Relaxed crystal structures

Mg3Pd (P63/mmc), relaxed in PBE:
{"group": "P6_3/mmc", "cell": {"a": 4.667, "c": 8.405}, "sites": [["Pd", "2c", "1/3", "2/3", 0.25], ["Mg", "2b", 0, 0, 0.25], ["Mg", "4f", "1/3", "2/3", 0.576]]}

YMg3 (P63/mmc), relaxed in r2SCAN:
{"group": "P6_3/mmc", "cell": {"a": 6.698, "c": 5.161}, "sites": [["Y", "2c", "1/3", "2/3", 0.25], ["Mg", "6h", 0.8384, 0.6768, 0.25]]}

ScMg3 (P63/mmc), relaxed in r2SCAN:
{"group": "P6_3/mmc", "cell": {"a": 6.427, "c": 5.102}, "sites": [["Sc", "2c", "1/3", "2/3", 0.25], ["Mg", "6h", 0.8334, 0.6668, 0.25]]}

ScMg3 (P-3m1), relaxed in r2SCAN:
{"group": "P-3m1", "cell": {"a": 3.233, "c": 20.658}, "sites": [["Sc", "2d", "1/3", "2/3", 0.0624], ["Mg", "2d", "1/3", "2/3", 0.8094], ["Mg", "2d", "1/3", "2/3", 0.3151], ["Mg", "2d", "1/3", "2/3", 0.5614]]}

LuMg3 (I-43m), relaxed in r2SCAN:
{"group": "I-43m", "cell": {"a": 9.211}, "sites": [["Lu", "8c", 0.1287, 0.1287, 0.1287], ["Mg", "24g", 0.3784, 0.3784, 0.1218]]}

Mg3Zr (I-43m), relaxed in r2SCAN:
{"group": "I-43m", "cell": {"a": 8.986}, "sites": [["Zr", "8c", 0.1196, 0.1196, 0.1196], ["Mg", "24g", 0.3754, 0.3754, 0.1277]]}

ScMg3 (Amm2), relaxed in r2SCAN:
{"group": "Amm2", "cell": {"a": 5.118, "b": 12.9, "c": 11.238}, "sites": [["Sc", "2a", 0, 0, 0], ["Sc", "2b", 0.5, 0, 0.1638], ["Sc", "4e", 0.5, 0.1238, 0.9086], ["Mg", "2a", 0, 0, 0.4837], ["Mg", "4d", 0, 0.2493, -0.0036], ["Mg", "4d", 0, 0.1319, 0.246], ["Mg", "4d", 0, 0.381, 0.2454], ["Mg", "2b", 0.5, 0, 0.6613], ["Mg", "4e", 0.5, 0.2495, 0.1561], ["Mg", "4e", 0.5, 0.1249, 0.4145]]}

ScMg3 (I-43m), relaxed in PBE:
{"group": "I-43m", "cell": {"a": 9.079}, "sites": [["Sc", "8c", 0.1246, 0.1246, 0.1246], ["Mg", "24g", 0.3775, 0.3775, 0.1266]]}
